Relaxed surfaces of CuTi3BiSr3O12 (R3c)

Miller indices refer to the conventional cell with roughly a = 11.1 Å, c = 13.6 Å. A slab's termination, or an adsorbate's site, needn't be the most stable one. Unless it was free, the lattice is the bulk crystal's, which may come from another functional.

A (10-10) slab with H added as an adsorbate (8 Bi, 8 Cu, 1 H, 96 O, 24 Sr and 24 Ti atoms, net moment 1 μB), relaxed in r2SCAN with the first 44 atoms held:
161
Lattice="11.0777 0 0 0 13.556 0 0 0 27.8999" pbc="T T F"
O 10.94 1.155 5.992
O 5.656 1.295 5.999
O 5.274 8.149 5.995
O 9.991 7.886 6.743
Sr 5.419 5.922 6.973
Sr 5.435 12.657 7.061
Cu 11.014 2.437 7.186
O 7.933 5.859 7.217
Bi 10.798 12.863 7.178
Ti 5.454 2.354 7.337
O 2.582 5.945 7.255
Bi 11.006 6.038 7.316
Ti 5.57 9.194 7.332
O 2.96 12.713 7.275
O 8.627 12.796 7.254
Cu -0.001 9.113 7.423
O 4.004 3.469 7.558
O 7.043 10.302 7.563
O 9.638 3.559 7.743
O 1.413 10.195 7.775
O 6.88 3.378 7.94
O 4.186 10.255 7.917
O 9.737 10.299 8.046
O 1.303 3.404 8.068
Ti 8.274 4.638 8.422
Ti 2.663 4.647 8.478
Ti 8.381 11.417 8.544
Ti 2.631 11.451 8.473
O 10.838 1.013 8.553
O 0.541 7.739 8.56
O 5.714 7.895 8.63
Sr 8.293 8.003 8.645
O 5.303 1.091 8.652
Sr 2.7 1.225 8.741
Sr 2.906 8.045 8.725
Sr 8.278 1.274 8.763
O 9.828 5.845 9.168
O 4.355 5.562 9.325
O 6.741 12.369 9.319
O 1.262 12.504 9.338
O 1.489 5.685 9.647
O 9.589 12.463 9.647
O 6.964 5.575 9.713
O 4.113 12.353 9.713
Cu 5.514 0.112 10.312
O 3.008 3.434 10.312
O 8.499 3.477 10.324
Sr 11.061 3.507 10.278
Bi 5.516 3.964 10.331
Cu 5.565 6.876 10.288
O 2.598 10.221 10.317
O 8.091 10.245 10.289
Sr 0.011 10.325 10.322
Bi 5.514 10.768 10.322
Ti -0.001 0.038 10.459
Ti 0.035 6.852 10.454
O 9.673 8.032 10.823
O 1.438 1.208 10.909
O 7.054 1.143 10.959
O 4.048 7.925 10.99
O 9.766 1.208 11.152
O 1.318 7.965 11.214
O 4.145 1.096 11.33
O 6.948 7.876 11.27
Ti 2.865 2.371 11.809
Ti 8.218 2.353 11.772
O 5.323 5.587 11.803
O 10.866 5.668 11.816
Ti 2.861 9.132 11.777
Ti 8.207 9.138 11.782
O 5.758 12.37 11.811
Sr 2.761 5.726 11.879
Sr 8.326 5.714 11.856
O 0.172 12.469 11.886
Sr 2.753 12.503 11.881
Sr 8.33 12.516 11.902
O 1.258 3.369 12.526
O 6.835 3.424 12.533
O 4.206 10.261 12.547
O 9.801 10.169 12.553
O 6.995 10.178 12.84
O 9.662 3.327 12.906
O 4.059 3.431 12.861
O 1.394 10.126 12.887
Sr 5.515 7.989 13.38
Sr 5.565 1.22 13.451
O 8.142 1.171 13.482
Cu 0.036 4.633 13.508
O 2.942 7.984 13.493
O 8.572 7.969 13.503
Cu 11.052 11.412 13.548
O 2.529 1.204 13.608
Bi 11.069 1.721 13.565
Ti 5.593 4.566 13.648
Bi 11.06 8.486 13.554
Ti 5.503 11.347 13.644
O 7.075 5.644 14.018
O 4.069 12.511 14.108
O 1.565 5.656 14.164
O 9.552 12.443 14.216
O 4.311 5.796 14.417
O 6.825 12.51 14.401
O 9.754 5.623 14.526
O 1.365 12.381 14.611
Ti 2.662 0.073 15.036
Ti 8.421 0.123 14.998
O 0.317 3.337 15.033
Sr 8.306 3.437 15.05
Ti 8.397 6.842 14.983
Ti 2.672 6.914 14.984
O 10.795 10.104 15.035
Sr 2.743 10.206 15.039
Sr 8.237 10.214 15.047
Sr 2.864 3.459 15.068
O 5.713 3.451 15.088
O 5.338 10.248 15.095
O 9.816 1.277 15.625
O 6.757 7.732 15.569
O 1.223 7.986 15.62
O 4.341 1.028 15.775
O 7.037 1.125 16.077
O 9.513 7.922 16.146
O 3.971 7.985 16.108
O 1.54 1.066 16.224
Sr 0.044 5.693 16.584
Bi 5.507 6.287 16.586
Bi 5.56 12.946 16.572
O 2.587 5.685 16.7
O 7.923 5.673 16.671
O 8.516 12.501 16.741
Sr 11.052 12.537 16.744
Cu 5.474 9.167 16.753
O 3.303 12.281 16.815
Cu 5.61 2.318 16.865
Ti 11.034 2.271 16.989
Ti 11.033 8.959 16.954
O 9.714 3.639 17.319
O 1.474 10.215 17.314
O 4.069 3.282 17.497
O 6.965 10.135 17.478
O 1.322 3.348 17.865
O 9.793 10.144 17.854
O 6.933 3.215 17.982
Ti 2.814 4.479 18.078
Ti 8.222 4.505 18.064
O 0.324 7.735 18.13
O 5.625 7.764 18.135
Ti 8.268 11.248 18.078
O 5.422 0.82 18.204
O 10.579 1.083 18.158
Ti 2.588 11.331 18.221
Sr 2.89 1.137 18.28
Sr 8.125 7.823 18.319
Sr 8.061 0.961 18.496
Sr 2.913 7.765 18.488
O 1.723 12.597 18.98
O 3.721 10.129 19.173
O 8.446 5.638 19.345
O 3.042 5.535 19.417
O 7.95 12.264 19.432
H 4.562 10.25 19.62

A (10-10) slab with H added as an adsorbate (8 Bi, 8 Cu, 1 H, 96 O, 24 Sr and 24 Ti atoms, net moment 1 μB), relaxed in r2SCAN with the first 44 atoms held:
161
Lattice="11.0777 0 0 0 13.556 0 0 0 27.8999" pbc="T T F"
O 3.054 5.529 5.993
O 8.437 5.606 6.01
O 8.023 12.307 5.992
O 2.642 12.383 6.009
Sr 2.882 1.031 7.047
Sr 8.136 0.963 6.984
Sr 2.939 7.741 6.985
Sr 8.197 7.809 7.048
O 5.406 0.843 7.203
O 10.761 0.94 7.239
O 5.672 7.621 7.203
O 0.315 7.719 7.241
Ti 2.801 4.441 7.301
Ti 8.242 4.477 7.296
Ti 8.276 11.22 7.301
Ti 2.836 11.255 7.295
O 6.924 3.237 7.504
O 1.303 3.328 7.541
O 4.154 10.014 7.505
O 9.775 10.108 7.544
O 4.058 3.272 7.905
O 7.02 10.05 7.905
O 9.702 3.529 7.984
O 1.375 10.307 7.984
Ti 11.06 2.192 8.409
Ti 0.017 8.973 8.411
Cu 5.579 2.312 8.562
Cu 5.498 9.09 8.562
O 2.564 5.637 8.693
O 8.036 5.671 8.704
O 3.042 12.449 8.703
O 8.512 12.416 8.693
Sr 0.027 5.657 8.797
Bi 5.56 6.195 8.814
Sr 11.05 12.434 8.798
Bi 5.516 12.973 8.815
O 6.99 1.043 9.301
O 1.512 1.128 9.272
O 4.087 7.82 9.3
O 9.564 7.906 9.274
O 4.309 1.07 9.645
O 6.769 7.848 9.645
O 9.757 1.198 9.685
O 1.32 7.976 9.685
Sr 2.833 3.399 10.325
O 5.727 3.435 10.281
Sr 8.321 3.4 10.328
Sr 2.752 10.176 10.32
O 5.356 10.19 10.331
Sr 8.24 10.185 10.311
Ti 2.64 0.065 10.361
Ti 8.427 0.077 10.392
O 0.244 3.326 10.371
Ti 2.666 6.839 10.397
Ti 8.424 6.831 10.373
O 10.862 10.084 10.351
O 9.72 5.624 10.898
O 1.367 12.379 10.876
O 4.244 5.713 10.999
O 6.827 12.492 11.003
O 1.509 5.661 11.217
O 9.556 12.387 11.151
O 6.991 5.74 11.279
O 4.075 12.485 11.282
Ti 5.569 4.518 11.735
Ti 5.498 11.344 11.735
O 2.527 1.193 11.842
Bi 11.037 8.481 11.821
O 8.19 1.146 11.915
Sr 5.568 1.201 11.945
Bi 0.017 1.72 11.908
Cu 0.015 4.624 11.904
O 2.931 7.979 11.876
Sr 5.524 7.965 11.947
O 8.566 7.972 11.868
Cu 11.059 11.405 11.872
O 9.673 3.347 12.501
O 4.103 3.385 12.54
O 1.414 10.121 12.567
O 7.047 10.192 12.579
O 6.903 3.428 12.749
O 9.825 10.124 12.808
O 1.26 3.374 12.852
O 4.279 10.204 12.866
O 0.102 12.53 13.449
Sr 2.76 5.639 13.511
Sr 8.3 5.692 13.487
Sr 2.678 12.497 13.502
Sr 8.291 12.488 13.452
Ti 2.857 2.279 13.613
Ti 8.225 2.342 13.607
O 5.367 5.531 13.581
O 10.889 5.671 13.609
Ti 2.827 9.011 13.592
Ti 8.216 9.132 13.59
O 5.734 12.339 13.586
O 4.158 1.043 14.052
O 6.941 7.873 14.111
O 9.795 1.31 14.321
O 4.045 7.817 14.325
O 1.335 8.015 14.32
O 7.041 1.153 14.397
O 1.437 1.242 14.495
O 9.696 7.977 14.56
Bi 5.259 10.648 14.938
O 8.432 3.538 15.036
Bi 5.425 3.904 15.047
Ti 0.038 6.79 15.027
Sr 11.075 10.341 15.001
Ti 11.024 13.538 15.014
Cu 5.521 0.071 15.075
O 3.073 3.399 15.076
Cu 5.539 6.828 15.076
O 2.884 10.163 15.07
O 8.241 10.18 15.15
Sr 11.061 3.514 15.155
O 9.534 12.492 15.593
O 1.528 5.649 15.72
O 6.97 5.606 15.732
O 4.13 12.337 15.684
O 1.353 12.354 15.786
O 4.359 5.518 16.031
O 6.79 12.424 16.087
O 9.841 5.791 16.233
Sr 8.113 7.909 16.522
Sr 8.34 1.223 16.601
O 5.248 1.094 16.705
Sr 2.591 1.21 16.708
O 5.599 7.89 16.736
Sr 2.834 7.987 16.683
Ti 8.255 11.433 16.772
O 10.991 0.715 16.947
Ti 8.244 4.517 16.864
Ti 2.601 11.413 16.872
Ti 2.646 4.673 16.987
O 0.484 7.622 17.069
O 1.294 3.38 17.352
O 1.397 10.068 17.366
O 6.829 3.414 17.485
O 9.542 3.364 17.454
O 9.962 10.731 17.493
O 4.185 10.287 17.586
Cu 10.928 9.182 17.747
O 7.121 10.229 17.749
O 3.971 3.418 17.843
Ti 5.417 2.322 18.038
Ti 5.585 9.189 18.047
O 2.827 12.686 18.078
O 8.528 12.833 18.106
O 8.168 5.802 18.208
O 2.836 5.93 18.172
Cu 11.026 2.568 18.285
Bi 10.38 6.199 18.319
Sr 5.358 12.642 18.255
Sr 5.426 5.899 18.371
Bi 10.616 12.769 18.427
O 9.618 8.185 18.45
O 5.594 1.251 19.378
O 5.406 8.135 19.393
O 10.343 1.333 19.51
H 9.576 1.561 20.042

A (10-10) slab (8 Bi, 8 Cu, 96 O, 24 Sr and 24 Ti atoms, net moment 2 μB), relaxed in r2SCAN with the first 44 atoms held:
160
Lattice="11.0777 0 0 0 13.556 0 0 0 27.8999" pbc="T T F"
O 3.054 5.529 5.993
O 8.437 5.606 6.01
O 8.023 12.307 5.992
O 2.642 12.383 6.009
Sr 2.882 1.031 7.047
Sr 8.136 0.963 6.984
Sr 2.939 7.741 6.985
Sr 8.197 7.809 7.048
O 5.406 0.843 7.203
O 10.761 0.94 7.239
O 5.672 7.621 7.203
O 0.315 7.719 7.241
Ti 2.801 4.441 7.301
Ti 8.242 4.477 7.296
Ti 8.276 11.22 7.301
Ti 2.836 11.255 7.295
O 6.924 3.237 7.504
O 1.303 3.328 7.541
O 4.154 10.014 7.505
O 9.775 10.108 7.544
O 4.058 3.272 7.905
O 7.02 10.05 7.905
O 9.702 3.529 7.984
O 1.375 10.307 7.984
Ti 11.06 2.192 8.409
Ti 0.017 8.973 8.411
Cu 5.579 2.312 8.562
Cu 5.498 9.09 8.562
O 2.564 5.637 8.693
O 8.036 5.671 8.704
O 3.042 12.449 8.703
O 8.512 12.416 8.693
Sr 0.027 5.657 8.797
Bi 5.56 6.195 8.814
Sr 11.05 12.434 8.798
Bi 5.516 12.973 8.815
O 6.99 1.043 9.301
O 1.512 1.128 9.272
O 4.087 7.82 9.3
O 9.564 7.906 9.274
O 4.309 1.07 9.645
O 6.769 7.848 9.645
O 9.757 1.198 9.685
O 1.32 7.976 9.685
Sr 2.837 3.408 10.322
O 5.722 3.43 10.286
Sr 8.314 3.401 10.319
Sr 2.764 10.169 10.319
O 5.357 10.194 10.323
Sr 8.24 10.178 10.315
Ti 2.644 0.061 10.363
Ti 8.418 0.068 10.393
O 0.247 3.331 10.36
Ti 2.669 6.844 10.406
Ti 8.429 6.837 10.376
O 10.853 10.085 10.352
O 9.714 5.616 10.894
O 1.37 12.375 10.872
O 4.24 5.702 11.001
O 6.831 12.485 11.005
O 1.502 5.662 11.216
O 9.561 12.392 11.157
O 6.985 5.736 11.278
O 4.085 12.495 11.287
Ti 5.573 4.525 11.731
Ti 5.497 11.325 11.741
O 2.528 1.196 11.84
Bi 11.073 8.473 11.832
O 8.181 1.143 11.911
Sr 5.564 1.196 11.943
Bi 0.014 1.721 11.863
Cu 0.011 4.626 11.901
O 2.933 7.96 11.88
O 8.555 7.961 11.874
Cu 11.06 11.39 11.856
Sr 5.529 7.969 11.957
O 9.675 3.332 12.489
O 1.403 10.104 12.534
O 4.105 3.385 12.555
O 7.027 10.176 12.571
O 1.263 3.374 12.841
O 6.904 3.431 12.751
O 9.821 10.125 12.814
O 4.245 10.217 12.84
O 0.128 12.515 13.446
Sr 2.758 5.682 13.506
Sr 8.291 5.691 13.494
Sr 2.728 12.468 13.511
Sr 8.305 12.487 13.456
Ti 2.849 2.289 13.594
Ti 8.219 2.342 13.593
O 5.367 5.541 13.584
O 10.862 5.673 13.596
Ti 2.88 9.073 13.614
Ti 8.221 9.128 13.596
O 5.751 12.347 13.591
O 4.141 1.045 14.056
O 6.957 7.858 14.124
O 9.779 1.28 14.306
O 1.336 7.974 14.283
O 7.031 1.157 14.396
O 4.062 7.853 14.354
O 1.423 1.242 14.495
O 9.701 8.014 14.592
Ti 11.046 13.535 14.946
O 8.447 3.528 15.025
Bi 5.383 3.903 15.041
Ti 0.052 6.796 15.009
Sr 0.028 10.321 15.006
Bi 5.467 10.746 15.049
Cu 5.508 0.091 15.08
O 3.062 3.397 15.077
Sr 11.064 3.517 15.132
Cu 5.549 6.834 15.086
O 2.732 10.188 15.055
O 8.154 10.216 15.121
O 9.558 12.497 15.625
O 1.511 5.623 15.707
O 4.112 12.323 15.692
O 6.963 5.589 15.756
O 1.311 12.409 15.848
O 4.344 5.537 16.019
O 6.741 12.389 16.085
O 9.827 5.783 16.211
Sr 8.315 1.204 16.579
Sr 8.146 7.919 16.561
O 5.246 1.08 16.715
Sr 2.617 1.202 16.693
Sr 2.851 7.983 16.676
Ti 8.239 4.504 16.839
O 5.631 7.882 16.754
Ti 8.367 11.412 16.843
Ti 2.58 11.392 16.881
O 10.983 0.828 16.98
Ti 2.631 4.654 16.984
O 0.526 7.556 17.075
O 1.288 3.366 17.358
O 9.6 3.367 17.434
O 1.365 10.06 17.38
O 9.848 10.526 17.43
O 6.882 3.347 17.478
O 4.158 10.261 17.556
O 4.005 3.435 17.808
Cu 10.944 9.088 17.768
O 7.069 10.273 17.767
Ti 5.429 2.315 18.043
Ti 5.572 9.186 18.056
O 2.804 12.666 18.093
O 8.61 12.831 18.122
Cu 10.988 2.395 18.211
O 8.178 5.752 18.206
O 2.826 5.914 18.164
Bi 10.417 6.083 18.291
Sr 5.333 12.631 18.28
Sr 5.417 5.895 18.376
O 9.672 8.068 18.487
Bi 10.716 12.867 18.485
O 5.545 1.239 19.38
O 5.384 8.132 19.399
O 10.712 1.227 19.508
